Relaxed point defects in SiIr3Be2 (P-3m1)

Each is one defect in a periodic cell, named by the atoms that it adds and removes. Nearby atoms may have rearranged, and its site needn't be the most stable one. Unless it was free, the lattice is the bulk crystal's, which may come from another functional.

One interstitial H atom (Be6HIr9Si3), relaxed in r2SCAN with the lattice free:
19
Lattice="0.0016 0.0023 4.9554 0.0148 6.9843 0.0032 -6.0502 3.4793 -0.0004" pbc="T T T"
Si -6.036 3.506 0.056
Si -2.005 3.521 0.057
Si -4.033 6.999 0.053
Ir -4.023 2.354 0.865
Ir -6.037 5.841 0.861
Ir -2.002 5.836 0.868
Be -2.085 8.062 1.654
Be -4.038 4.683 1.809
Be -6.018 8.18 1.812
Ir -6.043 3.51 2.525
Ir -2.006 3.539 2.52
Ir -4.008 7.014 2.527
H -1.329 1.968 2.788
Be -4.064 2.356 3.244
Be -1.994 5.848 3.245
Be -5.861 5.891 3.318
Ir -2.017 1.167 4.196
Ir -4.014 4.671 4.19
Ir -6.038 8.172 4.192
